Relaxed structures from a DFT study of Cl substituting for Si at the metastable form of the coincidence interface of Si-terminated NiSi2(111) with O-terminated α-quartz SiO2(0001)

They can include metastable forms and reference structures, such as a clean host or a free molecule. Learned potentials proposed many of the starting structures, and made any amorphous part.

A periodic cell (ClNi32Si63), relaxed in r2SCAN:
96
Lattice="10.7722 0 0 0 10.7722 0 0 0 10.7722" pbc="T T T"
Ni 0.014 0.006 0.003
Ni 10.766 5.401 0.006
Ni 2.678 8.085 0.006
Ni 8.073 8.061 0.003
Cl 7.125 0.948 0.937
Si 1.353 4.065 1.349
Si 4.014 6.726 1.348
Si 1.391 1.36 1.358
Si 4.035 1.36 1.358
Si 9.592 1.39 1.386
Si 4.038 4.041 1.354
Si 6.719 4.041 1.358
Si 9.425 4.044 1.369
Si 1.343 6.734 1.354
Si 6.718 6.684 1.358
Si 9.425 6.736 1.358
Si 6.69 9.256 1.384
Si 1.34 9.425 1.358
Si 4.034 9.425 1.368
Si 9.447 9.402 1.361
Ni 0.061 2.732 2.731
Ni 2.678 5.402 2.704
Ni 8.087 5.407 2.716
Ni 5.347 8.017 2.729
Ni 0.012 8.065 2.706
Ni 2.669 10.763 2.715
Ni 5.325 2.752 2.751
Ni 8.14 10.707 2.769
Si 4.037 1.354 4.038
Si 6.719 1.36 4.039
Si 9.423 1.369 4.041
Si 6.723 4.04 4.04
Si 9.427 4.05 4.049
Si 4.027 9.423 4.048
Si 6.707 9.424 4.042
Si 1.352 1.351 4.063
Si 1.36 4.064 4.064
Si 4.017 4.061 4.06
Si 1.341 6.737 4.052
Si 4.013 6.72 4.064
Si 6.727 6.725 4.062
Si 9.421 6.741 4.053
Si 1.334 9.429 4.053
Si 9.448 9.402 4.067
Ni 10.764 0.007 5.398
Ni 2.677 2.704 5.401
Ni 8.087 2.717 5.406
Ni 5.372 5.402 5.4
Ni 10.766 5.403 5.4
Ni 2.674 8.084 5.401
Ni 8.071 8.082 5.398
Ni 5.36 10.763 5.404
Si 1.342 1.354 6.733
Si 4.014 1.35 6.725
Si 6.719 1.357 6.682
Si 9.426 1.36 6.736
Si 1.342 4.056 6.735
Si 4.013 4.065 6.718
Si 6.728 4.065 6.724
Si 9.421 4.056 6.74
Si 1.329 6.748 6.747
Si 4.023 6.738 6.735
Si 6.723 6.733 6.734
Si 9.416 6.745 6.743
Si 1.332 9.434 6.743
Si 4.022 9.429 6.74
Si 6.719 9.425 6.733
Si 9.415 9.432 6.736
Ni 5.348 2.731 8.017
Ni 2.675 0.007 8.082
Ni 8.074 0.002 8.061
Ni 0.014 2.711 8.063
Ni 2.677 5.403 8.084
Ni 8.071 5.402 8.083
Ni 5.369 8.066 8.062
Ni 10.755 8.095 8.093
Si 6.695 1.386 9.252
Si 1.341 1.361 9.422
Si 4.032 1.369 9.424
Si 9.449 1.364 9.398
Si 4.029 4.049 9.421
Si 6.71 4.045 9.425
Si 1.335 4.056 9.429
Si 9.449 4.072 9.4
Si 1.334 6.747 9.433
Si 4.024 6.743 9.429
Si 6.718 6.738 9.421
Si 9.416 6.738 9.433
Si 1.339 9.434 9.433
Si 4.007 9.403 9.399
Si 6.714 9.4 9.4
Si 9.406 9.444 9.443
Ni 8.144 2.774 10.706
Ni 5.305 10.707 10.705
Ni 2.671 2.718 10.763
Ni 5.361 5.408 10.761

A periodic cell (ClNi32Si63), relaxed in r2SCAN:
96
Lattice="10.7722 0 0 0 10.7722 0 0 0 10.7722" pbc="T T T"
Si 1.303 1.36 1.336
Si 3.874 1.39 1.311
Si 9.431 1.361 1.336
Si 4.043 4.048 1.328
Si 6.75 4.042 1.338
Si 9.43 4.041 1.341
Si 1.344 4.067 1.347
Si 1.353 6.735 1.341
Si 4.042 6.74 1.338
Si 6.75 6.686 1.336
Si 9.454 6.726 1.347
Si 6.778 9.26 1.308
Si 1.354 9.427 1.337
Si 4.021 9.404 1.332
Si 9.435 9.424 1.324
Cl 6.333 0.949 1.754
Ni 2.681 0.007 2.691
Ni 0.024 2.718 2.704
Ni 2.702 5.404 2.689
Ni 8.107 5.408 2.706
Ni 0.017 8.085 2.688
Ni 5.396 8.065 2.691
Ni 5.324 2.778 2.764
Ni 8.164 10.706 2.758
Si 1.354 1.361 4.045
Si 9.434 1.369 4.04
Si 6.758 4.047 4.044
Si 9.439 4.05 4.046
Si 1.36 4.056 4.038
Si 1.362 6.748 4.034
Si 4.052 6.741 4.033
Si 6.749 6.739 4.044
Si 9.445 6.744 4.038
Si 1.356 9.435 4.032
Si 4.063 9.447 4.023
Si 4.018 1.367 4.067
Si 4.018 4.074 4.068
Si 6.753 9.403 4.066
Si 9.46 9.404 4.067
Si 6.774 1.39 4.21
Ni 0.018 0.008 5.382
Ni 5.394 0.007 5.403
Ni 2.68 2.711 5.405
Ni 8.12 2.731 5.449
Ni 0.019 5.404 5.383
Ni 5.396 5.405 5.385
Ni 2.712 8.098 5.372
Ni 8.098 8.065 5.404
Si 1.351 1.355 6.732
Si 4.042 1.362 6.731
Si 9.454 1.351 6.742
Si 1.354 4.057 6.732
Si 4.046 4.057 6.725
Si 6.739 4.066 6.741
Si 9.455 4.065 6.748
Si 1.367 6.75 6.718
Si 4.052 6.75 6.724
Si 6.744 6.735 6.735
Si 9.444 6.738 6.731
Si 1.362 9.436 6.722
Si 4.053 9.435 6.729
Si 6.748 9.427 6.731
Si 9.444 9.43 6.725
Si 6.748 1.36 6.783
Ni 2.701 0.007 8.066
Ni 0.018 2.706 8.067
Ni 5.381 2.719 8.061
Ni 2.703 5.405 8.066
Ni 8.095 5.401 8.068
Ni 0.02 8.085 8.065
Ni 5.397 8.087 8.069
Ni 8.107 10.764 8.061
Si 1.344 1.353 9.403
Si 4.042 1.371 9.422
Si 6.75 1.362 9.426
Si 9.43 1.355 9.427
Si 6.744 4.041 9.429
Si 1.337 4.067 9.402
Si 4.042 4.052 9.418
Si 9.451 4.062 9.408
Si 1.355 6.74 9.415
Si 4.048 6.745 9.414
Si 6.74 6.727 9.404
Si 9.454 6.72 9.403
Si 1.361 9.43 9.412
Si 4.019 9.405 9.399
Si 6.76 9.427 9.424
Si 9.44 9.424 9.418
Ni 2.636 2.734 10.737
Ni 8.142 2.753 10.717
Ni 8.121 8.017 10.737
Ni 5.326 10.713 10.695
Ni 0.025 10.765 10.75
Ni 0.019 5.402 10.763
Ni 5.381 5.409 10.752
Ni 2.683 8.068 10.76

A periodic cell (ClNi37O48Si93), relaxed in r2SCAN with the first 33 atoms held:
179
Lattice="9.52 3.2978 0 -7.616 6.5957 0 -0.1649 -0.3403 27.5244" pbc="T T T"
Si -4.725 6.438 22.574
Si 0.007 7.894 22.567
Si -1.216 3.281 22.749
Si 3.422 4.505 22.912
O 3.299 1.285 23.177
O 0.062 6.481 23.345
O -1.65 4.631 23.546
O 7.673 2.518 23.643
O -0.281 2.346 23.702
O 2.869 5.795 23.733
O -5.008 5.403 23.787
O 3.897 3.492 24.135
Si -0.904 5.771 24.498
Si 3.814 1.872 24.638
Si 0.181 2.374 25.287
Si 2.185 5.782 25.254
Si 0.182 8.958 25.283
Si -5.48 5.61 25.359
Si 5.989 5.664 25.499
Ni -1.783 7.681 25.869
Ni 2.107 1.283 26.104
Ni 4.049 4.513 26.11
Ni 0.314 4.602 26.08
Ni -1.708 1.211 26.214
Ni 2.094 7.889 26.163
Ni -3.618 4.494 26.277
Si 0.221 0.179 26.719
Si 5.904 3.304 26.705
Si 3.986 6.716 26.737
Si 2.149 3.438 26.804
Si -1.619 3.474 26.782
Si -3.626 6.698 26.785
Si 0.19 6.78 26.765
Si -1.547 8.127 0.688
Si 2.294 1.586 0.828
Si 4.199 4.814 0.814
Si 0.425 4.88 0.818
Si -1.512 1.579 0.894
Si -3.373 4.902 0.933
Si 2.287 8.178 0.865
Ni 6.108 3.716 1.601
Ni 4.214 7.033 1.601
Ni 0.367 7.082 1.645
Ni 0.387 0.486 1.672
Ni -1.467 3.778 1.688
Ni 2.31 3.767 1.696
Ni -3.419 7.095 1.683
Si 6.123 5.936 2.349
Si 0.415 2.67 2.418
Si 4.208 2.671 2.414
Si -5.324 5.959 2.361
Si -1.509 5.986 2.407
Si 2.283 5.978 2.36
Si 0.391 9.261 2.391
Si 6.109 3.745 3.92
Si 0.378 7.068 3.95
Si 4.198 7.054 3.923
Si 0.384 0.472 3.977
Si -1.492 3.773 3.98
Si 2.312 3.76 3.982
Si -3.408 7.083 3.972
Ni 6.109 5.942 4.674
Ni -5.32 5.958 4.698
Ni 2.284 5.972 4.699
Ni 0.379 9.254 4.746
Ni 0.411 2.669 4.767
Ni 4.226 2.676 4.771
Ni -1.513 5.976 4.757
Si -1.51 1.565 5.487
Si 2.322 1.556 5.509
Si -3.418 4.848 5.465
Si 0.393 4.879 5.511
Si 4.193 4.879 5.47
Si 2.3 8.163 5.48
Si -1.511 8.16 5.569
Si 6.107 5.94 7.014
Si -5.302 5.965 7.05
Si 2.277 5.973 7.044
Si 0.418 2.659 7.089
Si 4.224 2.664 7.106
Si -1.526 5.987 7.1
Si 0.381 9.234 7.089
Ni -1.5 1.552 7.786
Ni 2.344 1.556 7.814
Ni -3.419 4.827 7.753
Ni 0.383 4.887 7.828
Ni 4.18 4.89 7.765
Ni 2.311 8.16 7.771
Ni -1.526 8.149 7.936
Si 0.447 0.459 8.574
Si 2.294 3.746 8.602
Si -1.527 3.757 8.556
Si 6.087 3.785 8.595
Si 4.19 7.079 8.609
Si -3.424 7.002 8.732
Si 0.419 7.11 8.657
Si -1.499 1.555 10.129
Si -3.423 4.777 10.119
Si 4.141 4.788 10.094
Si 0.346 4.959 10.183
Si 2.339 8.213 10.204
Si 2.39 1.578 10.31
Si -1.637 8.196 10.495
Ni 0.405 0.514 10.778
Ni -1.508 3.748 10.8
Ni 2.163 3.889 10.839
Ni 6.112 3.897 10.822
Ni 4.208 6.994 10.844
Ni 0.399 7.192 10.904
Ni -3.432 6.827 11.007
Ni 4.132 2.685 11.372
Si 0.401 2.649 11.591
Si 2.211 6.047 11.618
Si 8.005 2.819 11.685
Si -1.371 5.96 11.683
Si 6.128 5.992 11.719
Ni 4.076 4.993 12.432
Cl -4.487 5.916 12.891
Si -1.405 3.054 13.088
Si 3.723 2.915 13.524
Si 8.067 4.039 13.742
Si -0.9 5.214 13.893
Si 3.986 6.436 14.007
O 2.307 2.963 14.38
O -0.138 0.124 14.507
O 4.664 1.944 14.468
O 0.607 5.03 14.542
O 2.898 7.537 14.467
O 6.832 4.159 14.841
O -1.707 6.169 14.904
O 5.225 6.456 15.048
Si 1.489 3.94 15.381
Si 2.197 8.713 15.366
Si -2.576 7.376 15.538
Si 6.184 5.336 15.763
O 0.843 8.108 15.999
O -3.868 6.683 16.193
O 0.502 3.048 16.326
O 2.589 4.764 16.268
O -2.148 2.931 16.383
O -6.336 5.872 16.541
O -1.684 8.032 16.721
O 5.222 4.584 16.811
Si -0.823 3.179 17.273
Si -4.935 6.174 17.272
Si -0.173 8.227 17.251
Si 3.727 4.603 17.43
O -0.804 4.672 17.874
O 7.551 3.067 17.981
O -4.471 4.813 18.039
O 3.499 3.198 18.166
O 2.441 0.75 18.348
O 0.239 7.069 18.3
O 3.637 5.864 18.424
O -0.888 2.11 18.473
Si -0.308 5.725 18.999
Si 4.29 7.168 19.129
Si 3 2.024 19.153
Si 7.948 4.106 19.153
O 3.085 8.017 19.762
O 0.91 5.097 19.873
O -1.605 6.106 19.873
O 1.745 2.581 19.992
O 6.629 4.465 20.037
O -0.454 0.188 20.109
O 4.264 1.573 20.054
O -4.188 3.407 20.275
Si 1.131 3.805 20.839
Si -2.444 7.081 20.841
Si 2.336 8.959 20.825
Si 5.899 5.44 21.116
O -0.345 3.501 21.407
O -3.44 6.079 21.65
O -6.082 6.454 21.703
O -1.384 7.941 21.728
O 1.328 8.007 21.655
O 4.65 4.748 21.893
O 2.156 4.017 22.058
O -2.582 2.573 22.267

A periodic cell (ClNi37O48Si93), relaxed in r2SCAN with the first 33 atoms held:
179
Lattice="9.52 3.2978 0 -7.616 6.5957 0 -0.1649 -0.3403 27.5244" pbc="T T T"
Si -4.725 6.438 22.574
Si 0.007 7.894 22.567
Si -1.216 3.281 22.749
Si 3.422 4.505 22.912
O 3.299 1.285 23.177
O 0.062 6.481 23.345
O -1.65 4.631 23.546
O 7.673 2.518 23.643
O -0.281 2.346 23.702
O 2.869 5.795 23.733
O -5.008 5.403 23.787
O 3.897 3.492 24.135
Si -0.904 5.771 24.498
Si 3.814 1.872 24.638
Si 0.181 2.374 25.287
Si 2.185 5.782 25.254
Si 0.182 8.958 25.283
Si -5.48 5.61 25.359
Si 5.989 5.664 25.499
Ni -1.783 7.681 25.869
Ni 2.107 1.283 26.104
Ni 4.049 4.513 26.11
Ni 0.314 4.602 26.08
Ni -1.708 1.211 26.214
Ni 2.094 7.889 26.163
Ni -3.618 4.494 26.277
Si 0.221 0.179 26.719
Si 5.904 3.304 26.705
Si 3.986 6.716 26.737
Si 2.149 3.438 26.804
Si -1.619 3.474 26.782
Si -3.626 6.698 26.785
Si 0.19 6.78 26.765
Si -1.551 8.117 0.692
Si 2.291 1.581 0.832
Si 4.197 4.798 0.817
Si 0.417 4.867 0.82
Si -1.521 1.565 0.894
Si -3.38 4.888 0.935
Si 2.278 8.16 0.868
Ni 6.106 3.702 1.617
Ni 4.207 7.014 1.601
Ni 0.383 0.471 1.661
Ni -1.48 3.759 1.692
Ni 2.302 3.762 1.707
Ni -3.428 7.08 1.685
Ni 0.358 7.062 1.658
Si 0.406 2.654 2.416
Si 4.201 2.657 2.421
Si -5.334 5.938 2.363
Si 6.112 5.921 2.369
Si -1.521 5.966 2.416
Si 2.278 5.967 2.385
Si 0.391 9.243 2.4
Si 6.106 3.715 3.938
Si 4.186 7.024 3.93
Si 0.376 0.449 3.97
Si -1.514 3.739 3.985
Si 2.301 3.751 3.994
Si 0.359 7.036 3.963
Si -3.427 7.056 3.975
Ni -5.341 5.921 4.696
Ni 6.087 5.91 4.711
Ni 2.274 5.967 4.746
Ni 0.395 2.644 4.762
Ni 4.211 2.65 4.774
Ni -1.546 5.936 4.771
Ni 0.391 9.219 4.76
Si -1.519 1.532 5.494
Si 2.3 1.522 5.494
Si -3.452 4.814 5.499
Si 0.377 4.849 5.51
Si 4.172 4.844 5.515
Si -1.517 8.131 5.552
Si 2.295 8.143 5.559
Si -5.333 5.919 7.049
Si 0.393 2.628 7.082
Si 4.216 2.629 7.099
Si -1.554 5.924 7.097
Si 6.071 5.896 7.054
Si 2.258 5.967 7.095
Si 0.394 9.203 7.106
Ni -1.517 1.514 7.787
Ni 2.325 1.508 7.78
Ni -3.478 4.784 7.814
Ni 4.134 4.831 7.837
Ni 0.361 4.853 7.815
Ni -1.514 8.109 7.894
Ni 2.312 8.157 7.923
Si -1.538 3.713 8.566
Si 2.229 3.687 8.629
Si 6.089 3.737 8.582
Si -3.411 6.984 8.633
Si 0.428 0.49 8.673
Si 0.388 7.049 8.684
Si 4.166 6.989 8.73
Si -1.461 1.528 10.159
Si 2.476 1.508 10.161
Si -3.491 4.729 10.188
Si 4.108 4.707 10.159
Si 0.309 4.903 10.184
Si 2.344 8.191 10.332
Si -1.581 8.172 10.41
Ni -1.567 3.737 10.806
Ni 6.126 3.821 10.789
Ni 0.509 0.484 10.928
Ni 2.111 3.753 10.865
Ni -3.363 6.828 10.895
Ni 0.435 7.154 10.938
Ni 4.166 6.964 11.105
Ni 4.137 2.6 11.402
Si 6.143 5.881 11.619
Si 7.988 2.769 11.712
Si -5.242 5.875 11.742
Si -1.39 5.929 11.7
Si 2.143 5.889 11.693
Cl 0.942 2.349 12.531
Ni 4.044 4.861 12.451
Si -1.216 2.946 12.911
Si 4.061 6.701 13.641
Si 3.839 2.958 13.678
Si 8.015 4.032 13.746
Si -0.836 5.122 13.856
O 4.781 1.793 14.37
O 2.926 7.645 14.363
O 0.688 4.973 14.468
O -0.208 0.155 14.567
O -4.177 3.37 14.683
O 2.598 3.056 14.764
O 6.751 4.254 14.781
O -1.689 5.998 14.913
Si 2.194 8.718 15.353
Si 1.493 3.99 15.5
Si -2.523 7.257 15.501
Si 6.089 5.516 15.584
O 0.864 8.072 16
O -3.872 6.613 16.091
O -2.257 3.024 16.346
O 0.404 3.048 16.268
O 4.997 4.826 16.545
O 2.321 4.913 16.546
O -6.331 5.859 16.533
O -1.664 7.933 16.691
Si -0.911 3.192 17.229
Si -4.919 6.191 17.234
Si -0.165 8.185 17.245
Si 3.66 4.718 17.448
O -0.831 4.66 17.887
O 7.484 3.029 17.98
O 3.618 3.267 18.148
O -4.446 4.869 18.062
O 2.505 0.838 18.236
O 0.255 7.046 18.304
O -0.968 2.084 18.393
O 3.707 5.9 18.528
Si -0.311 5.71 19.002
Si 3.056 2.083 19.096
Si 7.903 4.095 19.125
Si 4.336 7.234 19.177
O 3.116 8.083 19.78
O 1.781 2.618 19.929
O 0.905 5.098 19.885
O -1.605 6.108 19.873
O 4.279 1.583 20.029
O 6.598 4.483 20.02
O -0.476 0.208 20.082
O -4.143 3.478 20.326
Si 1.142 3.795 20.83
Si -2.445 7.09 20.831
Si 2.324 9.002 20.831
Si 5.899 5.461 21.12
O -0.332 3.475 21.404
O -3.453 6.091 21.632
O 1.32 8.03 21.645
O -6.104 6.491 21.727
O -1.389 7.94 21.732
O 4.642 4.773 21.888
O 2.163 3.997 22.055
O -2.572 2.554 22.276

A periodic cell (ClNi37O48Si93), relaxed in r2SCAN with the first 33 atoms held:
179
Lattice="9.52 3.2978 0 -7.616 6.5957 0 -0.1649 -0.3403 27.5244" pbc="T T T"
Si -4.725 6.438 22.574
Si 0.007 7.894 22.567
Si -1.216 3.281 22.749
Si 3.422 4.505 22.912
O 3.299 1.285 23.177
O 0.062 6.481 23.345
O -1.65 4.631 23.546
O 7.673 2.518 23.643
O -0.281 2.346 23.702
O 2.869 5.795 23.733
O -5.008 5.403 23.787
O 3.897 3.492 24.135
Si -0.904 5.771 24.498
Si 3.814 1.872 24.638
Si 0.181 2.374 25.287
Si 2.185 5.782 25.254
Si 0.182 8.958 25.283
Si -5.48 5.61 25.359
Si 5.989 5.664 25.499
Ni -1.783 7.681 25.869
Ni 2.107 1.283 26.104
Ni 4.049 4.513 26.11
Ni 0.314 4.602 26.08
Ni -1.708 1.211 26.214
Ni 2.094 7.889 26.163
Ni -3.618 4.494 26.277
Si 0.221 0.179 26.719
Si 5.904 3.304 26.705
Si 3.986 6.716 26.737
Si 2.149 3.438 26.804
Si -1.619 3.474 26.782
Si -3.626 6.698 26.785
Si 0.19 6.78 26.765
Si -1.544 8.129 0.689
Si 2.301 1.588 0.823
Si 4.203 4.816 0.813
Si 0.428 4.884 0.815
Si -1.505 1.581 0.892
Si -3.371 4.903 0.929
Si 2.288 8.181 0.862
Ni 6.115 3.722 1.605
Ni 4.215 7.037 1.602
Ni 0.369 7.083 1.648
Ni 0.401 0.491 1.667
Ni -1.466 3.781 1.679
Ni 2.311 3.771 1.689
Ni -3.414 7.094 1.68
Si 6.128 5.945 2.345
Si 0.416 2.675 2.41
Si 4.211 2.674 2.4
Si -5.317 5.962 2.365
Si -1.507 5.987 2.408
Si 2.286 5.979 2.359
Si 0.404 9.267 2.38
Si 6.123 3.755 3.922
Si 4.199 7.057 3.924
Si 0.406 0.486 3.969
Si -1.492 3.784 3.97
Si 2.314 3.764 3.971
Si -3.405 7.084 3.967
Si 0.384 7.076 3.952
Ni 4.23 2.679 4.744
Ni -5.308 5.957 4.71
Ni 2.284 5.971 4.699
Ni 6.114 5.96 4.672
Ni 0.413 9.269 4.724
Ni 0.405 2.685 4.752
Ni -1.513 5.981 4.758
Si 4.201 4.883 5.449
Si -1.504 1.576 5.475
Si 2.316 1.569 5.477
Si -3.41 4.856 5.487
Si 0.392 4.883 5.519
Si -1.49 8.18 5.521
Si 2.312 8.158 5.485
Si 6.109 5.961 7.019
Si 0.409 2.678 7.087
Si 4.218 2.663 7.084
Si -5.296 5.975 7.075
Si -1.523 6.002 7.099
Si 2.288 5.957 7.051
Si 0.435 9.257 7.068
Ni 2.31 1.577 7.743
Ni 4.195 4.883 7.721
Ni -1.517 1.562 7.764
Ni -3.403 4.843 7.798
Ni 0.385 4.899 7.825
Ni 2.328 8.137 7.783
Ni -1.472 8.189 7.832
Si 0.441 0.474 8.566
Si 2.307 3.74 8.63
Si -1.498 3.755 8.565
Si 6.095 3.792 8.571
Si -3.417 7.093 8.617
Si 0.414 7.104 8.632
Si 4.224 7.051 8.596
Si -1.45 1.559 10.118
Si 4.174 4.828 10.064
Si -3.393 4.839 10.205
Si 0.4 4.929 10.186
Si 2.374 8.207 10.192
Si -1.497 8.255 10.321
Ni 0.425 0.47 10.79
Ni -1.481 3.747 10.812
Ni 6.123 3.898 10.813
Ni -3.251 6.973 10.819
Ni 4.237 7.043 10.844
Ni 2.253 3.889 10.887
Ni 0.472 7.183 10.897
Ni 4.161 2.644 11.418
Si -5.244 6.106 11.481
Si 0.506 2.61 11.571
Si 2.276 6.048 11.611
Si 8.003 2.816 11.698
Si -1.354 5.986 11.669
Si 6.159 5.996 11.748
Ni 4.108 4.982 12.446
Si -1.311 3.042 13.083
Cl -4.747 5.992 13.54
Si 3.738 2.934 13.552
Si 8.089 4.018 13.766
Si -0.862 5.225 13.897
Si 3.938 6.3 14.102
O 2.312 2.959 14.396
O -0.146 0.025 14.512
O 4.683 1.987 14.526
O 2.802 7.364 14.541
O 0.63 5.045 14.583
O 6.866 4.166 14.873
O -1.68 6.21 14.881
O 5.204 6.418 15.105
Si 1.509 3.94 15.403
Si 2.202 8.631 15.392
Si -2.532 7.402 15.57
Si 6.206 5.327 15.804
O 0.865 8.075 16.089
O -3.8 6.682 16.247
O 2.635 4.752 16.274
O -2.135 2.946 16.408
O 0.523 3.05 16.351
O -6.27 5.817 16.501
O -1.655 8.044 16.766
O 5.262 4.563 16.864
Si -0.805 3.202 17.29
Si -4.908 6.165 17.28
Si -0.156 8.243 17.32
Si 3.756 4.597 17.458
O -0.775 4.708 17.86
O 7.577 3.103 18.004
O -4.444 4.824 18.078
O 3.501 3.202 18.2
O 2.412 0.758 18.327
O 3.652 5.874 18.432
O 0.229 7.109 18.403
O -0.873 2.149 18.506
Si -0.295 5.722 19.029
Si 4.284 7.183 19.146
Si 2.999 2.005 19.157
Si 7.955 4.144 19.177
O 3.061 8.04 19.739
O 0.931 5.071 19.873
O -1.598 6.047 19.915
O 4.271 1.524 20.031
O 1.755 2.55 20.02
O 6.62 4.506 20.032
O -0.468 0.218 20.152
O -4.221 3.433 20.319
Si 1.136 3.784 20.848
Si -2.437 7.055 20.848
Si 2.328 8.969 20.828
Si 5.888 5.457 21.129
O -0.346 3.491 21.406
O -3.436 6.068 21.666
O -6.076 6.45 21.698
O -1.382 7.937 21.721
O 1.331 8.005 21.657
O 4.649 4.74 21.894
O 2.153 4.009 22.07
O -2.587 2.577 22.279

A periodic cell (ClNi37O48Si93), relaxed in r2SCAN with the first 33 atoms held:
179
Lattice="9.52 3.2978 0 -7.616 6.5957 0 -0.1649 -0.3403 27.5244" pbc="T T T"
Si -4.725 6.438 22.574
Si 0.007 7.894 22.567
Si -1.216 3.281 22.749
Si 3.422 4.505 22.912
O 3.299 1.285 23.177
O 0.062 6.481 23.345
O -1.65 4.631 23.546
O 7.673 2.518 23.643
O -0.281 2.346 23.702
O 2.869 5.795 23.733
O -5.008 5.403 23.787
O 3.897 3.492 24.135
Si -0.904 5.771 24.498
Si 3.814 1.872 24.638
Si 0.181 2.374 25.287
Si 2.185 5.782 25.254
Si 0.182 8.958 25.283
Si -5.48 5.61 25.359
Si 5.989 5.664 25.499
Ni -1.783 7.681 25.869
Ni 2.107 1.283 26.104
Ni 4.049 4.513 26.11
Ni 0.314 4.602 26.08
Ni -1.708 1.211 26.214
Ni 2.094 7.889 26.163
Ni -3.618 4.494 26.277
Si 0.221 0.179 26.719
Si 5.904 3.304 26.705
Si 3.986 6.716 26.737
Si 2.149 3.438 26.804
Si -1.619 3.474 26.782
Si -3.626 6.698 26.785
Si 0.19 6.78 26.765
Si -1.54 8.13 0.688
Si 2.3 1.594 0.823
Si 4.204 4.814 0.811
Si 0.43 4.884 0.816
Si -1.508 1.585 0.889
Si -3.369 4.909 0.929
Si 2.295 8.181 0.862
Ni 6.117 3.722 1.601
Ni 4.222 7.034 1.599
Ni 0.379 7.084 1.645
Ni 0.394 0.494 1.659
Ni -1.468 3.782 1.679
Ni 2.314 3.775 1.697
Ni -3.414 7.103 1.675
Si -5.319 5.963 2.346
Si 0.415 2.678 2.409
Si 4.216 2.679 2.409
Si 6.13 5.941 2.351
Si -1.503 5.993 2.393
Si 2.294 5.983 2.368
Si 0.401 9.267 2.384
Si 6.123 3.755 3.92
Si 0.397 7.077 3.948
Si 4.212 7.06 3.922
Si 0.389 0.488 3.962
Si -1.496 3.785 3.967
Si 2.318 3.776 3.981
Si -3.401 7.091 3.958
Ni 0.399 2.689 4.75
Ni -5.315 5.965 4.672
Ni -1.507 5.988 4.728
Ni 2.304 5.986 4.718
Ni 6.117 5.953 4.686
Ni 0.401 9.264 4.736
Ni 4.238 2.688 4.757
Si 2.316 1.569 5.447
Si -1.506 1.574 5.488
Si -3.412 4.863 5.451
Si 0.399 4.897 5.495
Si 4.21 4.885 5.49
Si -1.495 8.171 5.539
Si 2.316 8.176 5.494
Si -5.288 5.958 7.032
Si 0.389 2.695 7.07
Si 4.245 2.67 7.082
Si -1.513 5.986 7.068
Si 2.324 6.002 7.071
Si 6.116 5.965 7.051
Si 0.406 9.244 7.076
Ni 2.326 1.579 7.708
Ni -3.408 4.853 7.721
Ni -1.495 1.551 7.786
Ni 0.4 4.921 7.792
Ni 4.209 4.885 7.791
Ni 2.33 8.176 7.794
Ni -1.497 8.162 7.879
Si 2.297 3.786 8.531
Si 0.441 0.482 8.553
Si -1.536 3.787 8.565
Si 6.109 3.766 8.6
Si -3.378 6.974 8.636
Si 0.434 7.128 8.651
Si 4.266 7.104 8.686
Si 2.486 1.582 9.973
Si -1.497 1.561 10.137
Si 4.194 4.809 10.128
Si 0.334 4.958 10.135
Si 2.414 8.243 10.226
Si -1.596 8.14 10.411
Ni 0.495 0.584 10.793
Ni -1.566 3.776 10.799
Ni 6.121 3.773 10.838
Ni 2.174 3.884 10.765
Ni -3.289 6.752 10.883
Ni 0.491 7.188 10.901
Ni 4.292 7.011 10.952
Ni 4.043 2.551 11.444
Si 0.376 2.75 11.599
Si 2.275 6.018 11.584
Si 8.065 2.801 11.677
Si 6.152 5.862 11.686
Si -1.29 5.961 11.68
Si 2.282 1.149 12.243
Cl -4.472 5.401 12.431
Ni 4.031 4.866 12.466
Si -1.429 3.052 13.091
Si 3.644 2.841 13.63
Si 8.096 4.021 13.749
Si -0.895 5.206 13.897
Si 3.914 6.307 14.035
O -0.119 0.083 14.528
O 4.665 1.905 14.528
O 2.893 7.495 14.471
O 2.333 3.004 14.617
O 0.585 5.043 14.607
O 6.857 4.133 14.85
O -1.773 6.115 14.896
O 5.21 6.409 15.007
Si 2.18 8.656 15.383
Si 1.446 3.998 15.514
Si -2.594 7.324 15.58
Si 6.16 5.298 15.751
O 0.806 8.075 15.995
O -3.919 6.636 16.178
O -2.208 2.91 16.417
O 0.448 3.076 16.41
O 2.5 4.87 16.41
O -6.363 5.791 16.578
O 5.164 4.538 16.765
O -1.702 7.941 16.78
Si -0.897 3.182 17.32
Si -4.957 6.126 17.288
Si -0.184 8.189 17.27
Si 3.709 4.591 17.475
O -0.895 4.678 17.914
O 7.523 3.04 17.984
O -4.458 4.78 18.055
O 3.469 3.159 18.151
O 0.263 7.041 18.314
O 2.43 0.71 18.358
O -0.945 2.104 18.51
O 3.717 5.803 18.527
Si -0.311 5.709 19.017
Si 2.988 1.991 19.155
Si 7.928 4.071 19.165
Si 4.338 7.146 19.176
O 0.921 5.052 19.847
O 3.122 7.984 19.8
O -1.574 6.115 19.922
O 4.266 1.559 20.045
O 1.741 2.54 20.01
O -0.442 0.149 20.078
O 6.621 4.413 20.07
O -4.114 3.418 20.308
Si 1.133 3.78 20.84
Si 2.346 8.942 20.83
Si -2.441 7.088 20.859
Si 5.915 5.42 21.136
O -0.348 3.498 21.406
O -3.441 6.079 21.653
O -6.087 6.456 21.707
O -1.396 7.961 21.747
O 1.325 7.998 21.652
O 4.646 4.753 21.893
O 2.158 4.012 22.054
O -2.568 2.539 22.292
